Relaxed structures from a DFT study of the asymmetric 41° grain boundary (1 -1 3)/(-2 -3 4) in MnP-type RhSi

They can include metastable forms and reference structures, such as a clean host or a free molecule. Learned potentials proposed many of the starting structures, and made any amorphous part.

A form of the boundary (146 Rh and 146 Si atoms), relaxed in r2SCAN:
292
Lattice="10.4697 0 -0.0127 2.1056 12.5677 -0.0015 4.4192 3.4994 30.7854" pbc="T T T"
Rh 2.7 1.589 0.269
Rh 3.762 7.861 0.293
Si 6.459 0.311 0.427
Si 7.51 6.6 0.421
Rh 4.516 3.739 0.636
Rh 5.59 10.011 0.628
Si 2.129 4.033 0.683
Si 3.195 10.295 0.679
Si 0.753 0.365 1.037
Rh 8.844 0.694 1.029
Rh 9.901 6.958 1.038
Si 1.816 6.648 1.057
Si 6.929 4.125 1.196
Si 7.993 10.401 1.199
Rh 10.674 2.812 1.42
Rh 11.742 9.073 1.427
Rh 5.609 6.015 1.921
Rh 6.67 12.292 1.907
Si 9.383 4.734 2.068
Si 10.452 11.007 2.064
Rh 6.36 1.905 2.246
Rh 7.434 8.184 2.235
Si 3.974 2.139 2.343
Si 5.028 8.412 2.344
Si 3.675 4.764 2.725
Si 4.734 11.049 2.699
Rh 1.298 5.062 2.788
Rh 2.353 11.33 2.778
Si 8.775 2.274 2.861
Si 9.838 8.531 2.852
Rh 2.059 0.911 3.11
Rh 3.133 7.155 3.207
Rh 7.457 4.178 3.518
Rh 8.532 10.456 3.545
Si 11.239 2.829 3.75
Si 12.301 9.086 3.779
Rh 9.275 6.305 3.923
Rh 10.358 12.615 3.88
Si 7.969 12.845 3.943
Si 6.882 6.568 3.957
Si 5.56 2.914 4.342
Si 6.625 9.195 4.319
Rh 4.245 9.415 4.427
Rh 3.165 3.138 4.484
Si 12.738 12.912 4.614
Si 11.69 6.646 4.719
Rh 6.051 11.584 4.734
Rh 4.957 5.316 4.791
Rh 10.366 8.61 5.14
Rh 9.339 2.303 5.204
Si 2.623 0.911 5.432
Rh 11.158 4.405 5.617
Si 8.743 4.686 5.63
Si 3.639 7.209 5.564
Si 9.916 10.969 5.55
Rh 12.272 10.606 5.706
Si 7.459 1.121 5.942
Si 8.446 7.354 5.906
Rh 5.021 1.229 6.076
Rh 6.062 7.606 6.065
Si 4.17 10.983 6.208
Rh 6.801 3.438 6.302
Si 3.114 4.667 6.342
Rh 7.963 9.679 6.47
Si 6.652 11.604 7.029
Rh 13.386 12.893 6.973
Si 5.549 5.442 7.111
Si 10.679 2.744 7.199
Rh 12.332 6.486 7.215
Rh 3.646 8.833 7.31
Rh 2.653 2.369 7.388
Si 11.784 8.943 7.416
Rh 8.954 12.045 7.486
Rh 7.818 5.808 7.607
Si 10.266 5.311 7.706
Si 4.977 2.853 7.788
Rh 9.816 7.807 7.785
Si 6.007 9.301 7.832
Si 11.537 11.656 7.803
Rh 8.798 1.42 8.032
Rh 4.721 11.232 8.49
Si 8.96 9.859 8.61
Rh 3.943 4.76 8.666
Si 5.899 13.271 8.702
Rh 5.404 7.322 8.897
Si 11.533 1.391 9.105
Si 6.794 1.104 9.184
Rh 6.561 3.534 9.329
Rh 12.655 10.062 9.421
Rh 10.459 3.555 9.453
Si 8.502 4.723 9.547
Si 12.178 5.223 9.481
Rh 10.214 11.665 9.819
Rh 11.623 7.462 9.936
Si 9.108 7.566 9.961
Si 3.504 8.118 10.024
Si 5.595 5.516 10.332
Rh 4.954 1.54 10.535
Rh 2.539 3.167 10.469
Si 5.996 9.134 10.465
Si 3.536 11.776 10.602
Si 10.818 9.573 10.884
Rh 8.368 9.793 10.886
Rh 5.971 11.533 10.992
Si 8.29 12.198 11.216
Rh 9.762 5.628 11.282
Rh 7.217 7.237 11.324
Rh 11.064 1.35 11.447
Si 10.801 13.32 11.405
Rh 8.613 3.113 11.715
Si 6.225 3.346 11.66
Rh 4.032 9.688 11.845
Si 5.073 13.678 11.823
Si 11.135 3.722 11.9
Rh 12.069 11.379 12.035
Si 3.115 4.76 12.127
Si 11.071 7.393 12.314
Rh 2.952 7.14 12.364
Si 7.829 5.243 12.643
Rh 5.443 5.484 12.651
Si 5.282 7.892 12.825
Rh 8.913 13.807 12.916
Rh 4.343 2.891 13.044
Si 7.784 8.831 13.07
Rh 10.238 9.517 13.209
Si 5.394 11.428 13.244
Si 12.64 9.287 13.324
Rh 7.787 11.228 13.425
Rh 11.64 5.314 13.616
Si 10.215 11.901 13.575
Rh 9.128 6.986 13.77
Si 12.693 12.919 13.785
Rh 10.501 2.746 14.084
Si 8.111 2.999 14.065
Rh 4.595 13.617 14.13
Si 6.962 13.375 14.319
Si 2.435 3.457 14.444
Rh 5.947 9.392 14.583
Rh 13.96 11.042 14.589
Si 4.881 4.462 14.792
Si 12.978 7.085 14.789
Si 9.729 4.902 15.024
Rh 7.322 5.137 14.992
Rh 4.866 6.853 15.157
Si 7.252 7.524 15.3
Rh 10.776 13.486 15.293
Rh 6.182 2.583 15.498
Si 9.705 8.546 15.491
Rh 12.092 9.216 15.633
Rh 9.635 10.933 15.799
Si 7.228 11.168 15.767
Si 3.98 8.985 16.001
Si 12.076 11.607 15.998
Rh 2.997 5.028 16.202
Rh 11.01 6.678 16.208
Si 14.522 12.613 16.347
Si 9.995 2.694 16.471
Rh 12.362 2.453 16.66
Si 8.846 13.07 16.725
Rh 6.456 13.323 16.706
Si 4.264 3.151 17.006
Rh 7.83 9.084 17.02
Si 6.742 4.169 17.215
Rh 5.317 10.755 17.174
Rh 9.17 4.842 17.365
Si 11.563 4.641 17.547
Si 4.317 6.782 17.466
Rh 6.719 6.553 17.582
Si 9.173 7.238 17.72
Rh 12.614 13.179 17.747
Rh 8.044 2.263 17.874
Si 11.676 8.177 17.965
Rh 11.514 10.586 18.139
Si 9.128 10.827 18.148
Rh 14.006 8.929 18.426
Si 5.886 8.677 18.476
Si 13.843 11.31 18.663
Rh 4.889 4.691 18.756
Rh 12.926 6.381 18.946
Si 5.822 12.348 18.89
Si 11.884 2.391 18.968
Si 10.732 12.724 19.13
Rh 8.344 12.957 19.076
Rh 5.893 14.719 19.343
Si 6.156 2.75 19.385
Rh 9.74 8.833 19.466
Rh 7.195 10.442 19.508
Si 8.667 3.871 19.574
Rh 10.986 4.537 19.798
Rh 8.589 6.277 19.904
Si 6.139 6.496 19.906
Si 13.421 4.294 20.188
Si 10.961 6.936 20.326
Rh 14.418 12.903 20.322
Rh 12.003 14.529 20.255
Si 11.362 10.554 20.458
Si 13.453 7.952 20.767
Si 7.849 8.504 20.829
Rh 5.334 8.608 20.854
Rh 6.743 4.405 20.972
Si 8.455 11.346 21.243
Si 4.779 10.847 21.309
Rh 6.498 12.515 21.337
Rh 4.303 6.008 21.37
Rh 10.396 12.535 21.461
Si 10.163 14.966 21.606
Si 5.424 14.679 21.685
Rh 11.553 8.748 21.894
Si 11.058 2.798 22.088
Rh 13.014 11.309 22.124
Si 7.997 6.21 22.181
Rh 12.236 4.838 22.301
Rh 8.159 14.65 22.758
Si 5.42 4.414 22.987
Si 10.95 6.768 22.958
Rh 7.141 8.263 23.006
Si 11.98 13.217 23.002
Si 6.691 10.759 23.084
Rh 9.139 10.261 23.184
Rh 8.003 4.025 23.305
Si 5.173 7.126 23.374
Rh 14.304 13.701 23.402
Rh 13.311 7.237 23.48
Rh 4.625 9.584 23.575
Si 6.279 13.326 23.591
Si 11.408 10.628 23.68
Rh 3.571 3.177 23.817
Si 10.306 4.466 23.761
Rh 8.995 6.391 24.321
Si 13.843 11.403 24.448
Rh 10.156 12.631 24.489
Si 12.788 5.087 24.582
Rh 10.895 8.463 24.725
Rh 11.937 14.84 24.714
Si 9.499 14.949 24.848
Si 8.511 8.716 24.885
Rh 4.685 5.464 25.084
Si 7.041 5.101 25.24
Si 13.318 8.861 25.226
Si 8.214 11.383 25.16
Rh 5.8 11.665 25.173
Si 14.334 15.159 25.358
Rh 7.618 13.766 25.587
Rh 6.591 7.46 25.65
Rh 12 10.753 26
Rh 10.907 4.486 26.057
Si 5.268 9.423 26.071
Si 4.219 3.158 26.176
Rh 13.793 12.932 26.306
Rh 12.712 6.655 26.363
Si 11.397 13.156 26.448
Si 10.333 6.875 26.471
Si 8.988 3.225 26.848
Si 10.075 9.502 26.834
Rh 6.599 3.455 26.911
Rh 7.682 9.765 26.867
Si 4.657 6.984 27.011
Si 5.718 13.241 27.04
Rh 8.425 5.614 27.245
Rh 9.5 11.892 27.273
Rh 13.824 8.915 27.583
Rh 14.898 15.159 27.681
Si 7.119 7.539 27.939
Si 8.182 13.796 27.929
Rh 14.604 4.739 28.012
Rh 15.659 11.008 28.003
Si 12.223 5.021 28.091
Si 13.282 11.306 28.065
Si 11.929 7.658 28.446
Si 12.983 13.931 28.448
Rh 10.598 14.165 28.545
Rh 9.523 7.885 28.556
Si 6.505 5.063 28.727
Si 7.574 11.336 28.723
Rh 10.287 3.778 28.883
Rh 11.349 10.055 28.869
Rh 5.215 6.996 29.364
Rh 6.283 13.258 29.371
Si 8.965 5.669 29.591
Si 10.029 11.944 29.594
Si 15.141 9.422 29.733
Rh 7.057 9.112 29.753
Rh 8.113 15.376 29.761
Si 16.204 15.704 29.753
Si 13.762 5.775 30.112
Si 14.828 12.037 30.107
Rh 11.367 6.059 30.162
Rh 12.441 12.33 30.154
Si 9.447 9.469 30.369
Si 10.499 15.758 30.363
Rh 13.195 8.208 30.498
Rh 14.257 14.48 30.522

A form of the boundary (160 Rh and 160 Si atoms), relaxed in r2SCAN:
320
Lattice="10.4697 0 -0.0031 2.1056 12.5677 -0.0002 -3.5563 3.5951 33.5486" pbc="T T T"
Si 5.095 1.319 0.194
Rh 2.717 1.594 0.243
Si 6.125 7.578 0.21
Rh 3.738 7.873 0.25
Si 11.236 5.055 0.387
Si 12.265 11.333 0.381
Rh 4.542 3.748 0.585
Rh 5.561 10.01 0.596
Rh 8.859 0.673 1.066
Rh 9.922 6.951 1.086
Si 3.237 5.656 1.261
Si 4.254 11.918 1.261
Rh 10.693 2.829 1.42
Rh 11.715 9.113 1.41
Si 8.305 3.094 1.47
Si 9.324 9.366 1.48
Si 9.037 11.997 1.827
Si 8.011 5.719 1.86
Rh 6.637 12.269 1.915
Rh 5.637 5.978 1.961
Si 2.638 3.197 2.054
Si 3.648 9.442 2.069
Rh 6.39 1.833 2.272
Rh 7.425 8.116 2.334
Rh 1.332 5.102 2.703
Rh 2.339 11.377 2.704
Si 5.101 3.76 2.931
Si 6.1 10.02 2.953
Rh 2.068 0.972 3.053
Si 10.139 1.201 3.101
Si 11.27 7.517 3.146
Rh 3.184 7.182 3.163
Si 9.894 3.869 3.471
Si 10.868 10.118 3.478
Rh 8.484 10.429 3.517
Rh 7.508 4.106 3.573
Si 4.478 1.249 3.73
Si 5.561 7.534 3.905
Rh 10.302 12.549 3.915
Rh 9.36 6.242 3.963
Rh 3.219 3.168 4.418
Rh 4.202 9.504 4.383
Si 6.912 1.887 4.602
Si 8.03 8.13 4.644
Si 3.69 11.894 4.697
Si 2.66 5.543 4.798
Rh 5.073 5.246 4.88
Rh 6.08 11.557 4.872
Si 1.246 2.042 5.067
Rh 9.307 2.242 5.169
Si 2.33 8.194 5.212
Rh 10.472 8.515 5.263
Si 8.467 11.91 5.443
Rh 0.687 4.354 5.506
Si 7.57 5.633 5.493
Rh 1.694 10.745 5.515
Rh 5.054 1.276 6.107
Si 9.966 6.395 6.292
Rh 8.084 9.71 6.321
Si 10.869 12.694 6.276
Rh 6.899 3.485 6.358
Rh 6.238 7.344 6.403
Si 4.448 3.583 6.493
Si 5.667 9.718 6.456
Si 5.067 12.773 6.698
Rh 2.681 13.058 6.713
Si 9.241 3.887 6.892
Si 4.202 6.182 6.925
Si 10.299 10.291 6.902
Rh 1.81 6.474 7.021
Rh 3.726 8.606 7.061
Rh 2.471 2.425 7.267
Si 2.934 10.77 7.463
Rh 6.551 11.423 7.791
Rh 9.088 12.316 7.765
Si 6.36 1.997 8.047
Rh 8.871 1.911 8.139
Rh 8.448 5.825 8.076
Rh 9.794 8.325 8.137
Si 2.771 4.539 8.313
Rh 0.471 4.06 8.525
Si 6.185 5.998 8.482
Si 0.623 1.667 8.838
Si 0.259 6.398 8.955
Si 2.886 7.44 9.025
Rh 4.144 12.358 8.984
Si 7.772 8.015 9.277
Si 0.544 10.079 9.321
Rh 5.397 8.073 9.362
Rh 6.709 3.854 9.514
Rh 2.97 9.804 9.546
Si 5.401 10.388 9.547
Rh 4.295 5.535 9.78
Si 7.825 11.429 9.8
Si 3.304 1.636 9.883
Rh 5.652 1.251 10.151
Rh 10.272 12.188 10.214
Si 2.127 11.937 10.313
Si 7.979 2.008 10.405
Rh 1.057 7.993 10.54
Si 0.029 3.13 10.736
Si 8.083 5.66 10.678
Rh 9.104 9.62 10.664
Rh 2.438 3.728 10.788
Si 4.837 3.46 10.958
Rh 0.017 5.436 11.096
Rh 1.311 1.22 11.339
Si 2.391 6.108 11.275
Rh 5.895 12.08 11.282
Si 4.851 7.149 11.526
Rh 7.217 7.806 11.64
Si 2.401 9.774 11.838
Si 9.583 7.554 11.926
Rh 4.795 9.536 11.857
Rh 8.604 3.588 12.068
Si 7.2 10.199 12.059
Rh 6.147 5.247 12.185
Si 9.665 11.229 12.366
Si 7.216 13.85 12.51
Rh 1.598 11.945 12.618
Si 4.002 11.705 12.733
Rh 9.604 13.625 12.677
Si -0.575 1.759 12.925
Rh 2.952 7.685 12.987
Si 1.899 2.751 13.126
Rh 0.476 9.359 13.152
Rh 4.289 3.426 13.324
Si -0.532 5.381 13.408
Si 6.671 3.199 13.525
Rh 1.871 5.128 13.522
Si 4.27 5.797 13.732
Rh 7.731 11.787 13.769
Si 6.706 6.829 13.93
Rh 5.292 13.458 13.912
Rh 9.092 7.528 14.245
Si 4.259 9.478 14.205
Rh 6.634 9.219 14.281
Si 1.021 7.28 14.407
Rh 0.019 3.305 14.649
Si 9.033 9.928 14.593
Rh 7.983 4.96 14.707
Si 1.035 10.941 14.861
Si 9.07 13.566 15.012
Rh 3.446 11.627 15.068
Si 5.833 11.379 15.212
Rh 0.989 13.329 15.162
Si 3.409 14.011 15.413
Rh 4.808 7.392 15.452
Si 3.753 2.458 15.637
Rh 2.339 9.069 15.604
Rh 6.152 3.14 15.884
Si 1.328 5.086 15.861
Si 8.538 2.899 16.038
Rh 3.711 4.837 15.983
Si 6.114 5.527 16.212
Rh 9.611 11.497 16.309
Rh 7.142 13.15 16.404
Si 8.567 6.528 16.461
Rh 0.51 7.234 16.743
Si 6.117 9.169 16.654
Rh 8.499 8.93 16.804
Si 2.892 6.995 16.893
Rh 1.867 3.014 17.144
Si 0.442 9.636 17.086
Rh -0.603 4.667 17.238
Si 2.895 10.637 17.336
Si 0.471 13.265 17.509
Rh 5.298 11.327 17.564
Si 7.681 11.078 17.686
Rh 2.857 13.024 17.664
Rh 6.67 7.095 17.943
Si 5.256 13.706 17.91
Si 5.6 2.153 18.135
Rh 4.201 8.772 18.096
Si 3.176 4.785 18.335
Rh 8.02 2.835 18.386
Si -0.062 2.598 18.535
Rh 5.563 4.537 18.479
Si 7.974 5.224 18.686
Rh 1.026 11.204 18.84
Rh 8.99 12.859 18.898
Si -0.024 6.236 18.954
Si 7.988 8.884 19.14
Si 4.75 6.686 19.342
Rh 2.375 6.945 19.267
Rh -0.083 8.636 19.302
Rh 3.717 2.707 19.636
Si 2.303 9.335 19.617
Rh 1.278 4.378 19.779
Si 4.739 10.367 19.816
Rh 7.138 11.036 20.025
Si 2.338 12.965 20.023
Si 9.541 10.783 20.14
Rh 4.72 12.738 20.223
Rh 8.533 6.805 20.396
Si 7.11 13.413 20.421
Rh 6.057 8.479 20.561
Si 9.583 14.405 20.622
Si 5.007 4.459 20.815
Rh -0.595 2.539 20.871
Rh 7.411 4.219 20.93
Si 1.793 2.314 21.037
Si -0.656 4.935 21.181
Rh 2.862 10.917 21.362
Si 1.809 5.965 21.488
Rh 0.405 12.576 21.48
Si -0.574 8.611 21.621
Si 6.608 6.39 21.709
Rh 4.214 6.628 21.69
Rh 1.792 8.358 21.907
Si 4.158 9.015 22.021
Rh 7.698 14.944 22.209
Rh 3.114 4.084 22.266
Si 6.618 10.056 22.273
Rh 8.992 10.728 22.451
Si 4.172 12.705 22.589
Rh 6.571 12.436 22.76
Si 8.98 13.034 22.811
Rh -0.095 6.544 22.883
Si 0.925 10.504 22.869
Rh 7.952 8.172 23.007
Si 1.03 14.156 23.143
Si 6.882 4.227 23.234
Rh -1.263 3.976 23.333
Rh 3.357 14.913 23.396
Si 1.183 4.735 23.747
Si 5.705 14.528 23.665
Rh 4.714 10.629 23.767
Si 3.607 5.776 24.001
Rh 6.039 6.36 24.002
Rh 2.3 12.31 24.033
Si 8.465 6.085 24.227
Rh 3.612 8.091 24.186
Si 1.237 8.149 24.27
Si 6.123 8.724 24.523
Rh 4.865 3.806 24.563
Si 8.75 9.766 24.593
Si 8.386 14.497 24.709
Rh 8.538 12.104 25.022
Si 2.824 10.166 25.066
Si 6.238 11.625 25.234
Rh -0.785 7.839 25.411
Rh 0.138 14.253 25.409
Rh 0.561 10.339 25.472
Si 2.649 14.167 25.501
Rh -0.079 3.848 25.782
Rh 2.458 4.741 25.756
Si 6.075 5.394 26.084
Rh 6.538 13.739 26.281
Rh 5.283 7.558 26.486
Rh 7.199 9.69 26.526
Si -1.29 5.873 26.645
Si 4.807 9.982 26.622
Si -0.232 12.277 26.655
Rh 6.328 3.106 26.834
Si 3.942 3.391 26.85
Si 3.342 6.446 27.091
Rh 2.771 8.82 27.144
Si 4.561 12.581 27.054
Rh 0.925 6.454 27.226
Rh 2.11 12.679 27.189
Si -1.86 3.47 27.272
Si -0.957 9.769 27.255
Rh 3.955 14.888 27.44
Rh 7.315 5.419 28.032
Rh 8.322 11.81 28.042
Si 0.542 4.254 28.105
Si 1.439 10.531 28.055
Rh -1.463 7.649 28.284
Si 6.679 7.97 28.335
Rh -0.298 13.922 28.378
Si 7.763 14.122 28.48
Rh 2.929 4.607 28.675
Si 6.349 10.621 28.75
Rh 3.935 10.918 28.667
Si 5.319 4.27 28.851
Si 0.979 8.034 28.904
Si 2.097 14.277 28.945
Rh 5.79 12.996 29.129
Rh 4.807 6.66 29.165
Rh -1.293 3.615 29.632
Si 3.448 8.63 29.642
Rh -0.351 9.922 29.585
Si 4.531 14.915 29.817
Rh 0.525 5.735 30.03
Rh 1.501 12.058 29.974
Si -1.859 6.046 30.069
Si -0.885 12.295 30.076
Si -2.261 8.647 30.402
Rh 5.825 8.982 30.384
Si -1.13 14.963 30.447
Rh 6.941 15.192 30.494
Si 2.909 6.144 30.594
Si 3.908 12.404 30.616
Rh 6.67 4.787 30.843
Rh 7.677 11.063 30.845
Rh 1.584 8.048 31.213
Rh 2.618 14.331 31.275
Si 5.361 6.722 31.478
Si 6.37 12.967 31.494
Rh 2.372 3.895 31.632
Rh 3.372 10.186 31.586
Si -0.028 4.167 31.72
Si 0.998 10.445 31.687
Si -0.315 6.798 32.068
Rh -2.706 7.051 32.137
Si 0.704 13.07 32.077
Rh -1.684 13.335 32.128
Si 4.755 4.246 32.287
Si 5.772 10.508 32.286
Rh -0.913 9.213 32.461
Rh 0.15 15.491 32.481
Rh 3.448 6.154 32.951
Rh 4.467 12.416 32.962
Si -3.256 4.831 33.166
Si -2.227 11.109 33.16
Rh 5.271 8.291 33.297
Si 2.884 8.586 33.337
Rh 6.292 14.57 33.305
Si 3.914 14.845 33.353

A form of the boundary (146 Rh and 146 Si atoms), relaxed in r2SCAN:
292
Lattice="10.4697 0 -0.0029 2.1056 12.5677 -0.0091 4.9911 3.2934 30.7716" pbc="T T T"
Rh 2.706 1.603 0.255
Rh 3.758 7.873 0.277
Si 7.515 6.6 0.421
Si 6.449 0.302 0.45
Rh 4.529 3.738 0.622
Rh 5.568 10.029 0.61
Si 2.137 4.037 0.676
Si 3.177 10.303 0.685
Si 0.759 0.374 1.039
Rh 8.841 0.68 1.016
Si 1.827 6.655 1.053
Rh 9.909 6.948 1.056
Si 6.923 4.13 1.201
Si 7.97 10.407 1.243
Rh 10.687 2.795 1.427
Rh 11.726 9.087 1.423
Rh 5.627 6.021 1.917
Rh 6.629 12.323 1.876
Si 9.391 4.728 2.074
Si 10.429 11.002 2.081
Rh 6.33 1.915 2.246
Rh 7.451 8.187 2.239
Si 3.948 2.157 2.345
Si 5.054 8.43 2.341
Si 3.691 4.783 2.698
Si 4.692 11.062 2.666
Si 8.734 2.274 2.776
Rh 1.306 5.064 2.778
Rh 2.307 11.362 2.785
Si 9.84 8.511 2.881
Rh 2.024 0.938 3.13
Rh 3.16 7.164 3.184
Rh 7.459 4.17 3.532
Rh 8.551 10.442 3.61
Si 11.222 2.831 3.761
Si 12.323 9.089 3.769
Rh 10.294 12.657 3.839
Si 7.906 12.861 3.921
Rh 9.331 6.263 3.95
Si 6.937 6.578 3.964
Si 5.536 2.901 4.4
Rh 3.152 3.189 4.435
Si 6.644 9.208 4.361
Rh 4.262 9.44 4.409
Rh 5.979 11.688 4.628
Si 11.729 6.634 4.725
Si 12.682 12.918 4.678
Rh 5.003 5.319 4.772
Rh 9.225 2.369 5.116
Rh 10.421 8.602 5.143
Si 2.611 0.985 5.473
Si 3.707 7.217 5.529
Rh 11.131 4.365 5.63
Si 9.997 11.024 5.605
Si 8.734 4.691 5.67
Rh 12.343 10.557 5.733
Si 7.332 1.106 5.809
Si 8.51 7.317 5.937
Rh 6.156 7.591 6.085
Si 4.258 10.942 6.235
Rh 4.969 1.249 6.275
Si 3.159 4.711 6.258
Rh 6.841 3.435 6.352
Rh 8.156 9.66 6.526
Si 6.757 11.493 6.804
Rh 13.49 12.79 7.024
Si 10.487 2.495 7.132
Si 5.617 5.402 7.117
Rh 12.366 6.477 7.149
Rh 2.453 2.611 7.27
Rh 3.808 8.767 7.32
Si 11.927 8.907 7.447
Rh 9.042 12.252 7.634
Si 10.293 5.25 7.704
Rh 7.936 5.784 7.701
Si 11.524 11.579 7.733
Rh 9.957 7.737 7.771
Si 6.199 9.21 7.879
Si 7.34 2.046 8.265
Si 4.502 2.51 8.414
Rh 4.988 11.149 8.476
Rh 3.829 4.829 8.583
Si 9.088 9.788 8.633
Rh 9.331 1.089 8.848
Rh 5.559 7.171 8.884
Si 6.928 12.612 8.858
Si 11.857 1.3 9.08
Rh 6.305 3.91 9.151
Rh 10.586 3.512 9.35
Rh 12.906 10 9.398
Si 12.181 5.184 9.488
Si 8.51 4.478 9.64
Rh 10.426 11.345 9.831
Si 9.241 7.435 9.916
Rh 11.827 7.419 9.912
Si 3.706 8.105 10
Rh 2.682 3.075 10.319
Si 6.246 8.993 10.479
Rh 5.194 1.562 10.55
Si 4.846 5.773 10.564
Si 3.827 11.714 10.58
Si 11.078 9.428 10.914
Rh 8.579 9.635 10.914
Rh 6.257 11.452 10.962
Si 8.57 12.086 11.133
Rh 9.994 5.529 11.22
Si 10.992 13.248 11.217
Rh 11.313 1.257 11.399
Rh 7.455 7.125 11.4
Si 6.511 3.354 11.524
Rh 8.92 3.022 11.749
Rh 4.292 9.611 11.825
Si 5.345 13.67 11.795
Si 11.342 3.626 11.871
Rh 12.307 11.293 11.99
Si 3.308 4.508 12.188
Rh 3.241 6.993 12.243
Si 11.319 7.259 12.298
Si 8.069 5.113 12.646
Rh 5.694 5.369 12.66
Rh 9.173 13.719 12.788
Si 5.534 7.807 12.864
Rh 4.678 2.798 13.118
Si 8.046 8.711 13.08
Rh 10.509 9.401 13.199
Si 5.683 11.342 13.243
Si 12.913 9.17 13.275
Rh 8.072 11.128 13.398
Si 10.482 11.827 13.521
Rh 11.92 5.206 13.579
Si 12.973 12.836 13.723
Rh 9.4 6.855 13.76
Rh 10.819 2.643 14.111
Si 8.406 2.885 14.057
Rh 4.902 13.512 14.118
Si 7.274 13.27 14.285
Si 2.742 3.358 14.484
Rh 14.214 10.935 14.511
Rh 6.242 9.292 14.621
Si 13.298 6.949 14.749
Si 5.202 4.359 14.835
Si 10.022 4.775 15.023
Rh 7.619 5.012 15.019
Rh 5.166 6.753 15.198
Si 7.553 7.408 15.313
Rh 11.061 13.387 15.267
Rh 6.497 2.453 15.508
Si 10.005 8.432 15.463
Rh 12.392 9.087 15.577
Rh 9.939 10.828 15.756
Si 7.536 11.066 15.753
Si 12.356 11.481 15.94
Si 4.26 8.892 16.026
Rh 11.316 6.549 16.155
Rh 3.344 4.905 16.264
Si 14.816 12.482 16.291
Si 10.284 2.57 16.491
Rh 12.656 2.328 16.657
Si 9.152 12.955 16.719
Rh 6.739 13.197 16.664
Rh 8.157 8.985 17.015
Si 4.585 3.004 17.052
Rh 5.638 10.634 17.196
Si 7.075 4.013 17.255
Rh 9.486 4.713 17.377
Si 11.875 4.498 17.533
Si 4.645 6.67 17.5
Rh 7.049 6.439 17.576
Si 9.512 7.129 17.695
Rh 12.88 13.042 17.658
Si 12.024 8.033 17.911
Rh 8.385 2.121 17.987
Rh 11.864 10.471 18.115
Si 9.489 10.727 18.129
Si 6.239 8.581 18.477
Rh 14.317 8.848 18.532
Si 14.25 11.332 18.588
Rh 5.251 4.547 18.786
Si 6.216 12.214 18.905
Si 12.213 2.17 18.98
Rh 13.266 6.23 18.951
Rh 8.638 12.818 19.026
Si 11.047 12.486 19.252
Rh 10.103 8.715 19.375
Rh 6.245 14.583 19.376
Si 6.566 2.592 19.558
Si 8.988 3.754 19.642
Rh 7.564 10.311 19.555
Rh 11.301 4.388 19.814
Rh 8.979 6.205 19.861
Si 6.48 6.412 19.862
Si 13.731 4.126 20.195
Si 12.712 10.067 20.211
Rh 12.363 14.279 20.225
Si 11.312 6.847 20.296
Rh 14.876 12.765 20.456
Si 13.851 7.735 20.775
Rh 7.132 4.496 20.944
Rh 5.731 8.421 20.863
Si 8.317 8.405 20.859
Si 9.048 11.362 21.135
Si 5.376 10.656 21.288
Rh 4.652 5.84 21.377
Rh 6.971 12.328 21.425
Rh 11.253 11.93 21.624
Si 5.7 14.54 21.695
Si 10.63 3.228 21.917
Rh 11.999 8.669 21.891
Rh 8.227 14.751 21.928
Si 8.47 6.052 22.142
Rh 13.729 11.012 22.192
Rh 12.57 4.691 22.299
Si 13.056 13.33 22.361
Si 10.218 13.795 22.51
Si 11.359 6.631 22.896
Si 6.034 4.262 23.043
Rh 7.6 8.103 23.004
Rh 8.516 3.588 23.141
Rh 9.622 10.056 23.074
Si 7.265 10.591 23.071
Si 5.631 6.933 23.328
Rh 13.75 7.073 23.456
Rh 15.105 13.229 23.505
Rh 5.192 9.363 23.626
Si 7.07 13.345 23.643
Si 11.941 10.438 23.658
Rh 4.068 3.05 23.751
Si 10.801 4.347 23.971
Rh 9.402 6.18 24.249
Rh 10.717 12.405 24.423
Si 13.3 4.898 24.54
Si 14.399 11.129 24.517
Rh 12.589 14.591 24.501
Rh 11.402 8.25 24.691
Si 9.047 8.524 24.838
Rh 5.215 5.284 25.042
Si 10.226 14.734 24.967
Si 8.824 11.149 25.105
Rh 6.427 11.475 25.146
Si 7.561 4.816 25.17
Si 13.851 8.623 25.246
Si 14.947 14.855 25.302
Rh 7.137 7.239 25.633
Rh 8.333 13.471 25.659
Rh 12.555 10.521 26.003
Si 4.876 2.922 26.097
Rh 11.579 4.153 26.147
Si 5.829 9.206 26.051
Rh 14.406 12.651 26.341
Rh 13.296 6.4 26.366
Si 10.914 6.632 26.414
Si 12.022 12.939 26.375
Si 10.621 9.262 26.811
Rh 8.227 9.577 26.825
Si 9.652 2.979 26.854
Rh 7.264 3.183 26.937
Si 5.235 6.751 27.006
Si 6.336 13.009 27.014
Rh 9.007 5.399 27.166
Rh 10.099 11.67 27.243
Rh 14.398 8.677 27.591
Rh 15.534 14.902 27.645
Si 7.718 7.33 27.895
Rh 15.251 4.478 27.991
Rh 16.252 10.776 27.997
Si 8.823 13.566 27.999
Si 12.866 4.778 28.109
Si 13.867 11.057 28.077
Si 12.503 7.41 28.435
Si 13.609 13.684 28.43
Rh 10.107 7.653 28.536
Rh 11.228 13.925 28.529
Si 7.129 4.838 28.694
Si 8.167 11.112 28.701
Rh 10.929 3.517 28.899
Rh 11.931 9.819 28.858
Rh 6.871 13.046 29.348
Rh 5.832 6.753 29.352
Si 9.588 5.433 29.532
Si 10.634 11.71 29.574
Rh 7.648 8.892 29.719
Si 15.731 9.185 29.722
Si 16.799 15.467 29.736
Rh 8.717 15.16 29.759
Si 14.38 5.537 30.09
Si 15.42 11.803 30.099
Rh 11.99 5.811 30.165
Rh 13.029 12.102 30.153
Si 11.109 15.538 30.325
Si 10.043 9.241 30.354
Rh 13.8 7.967 30.498
Rh 14.852 14.237 30.52
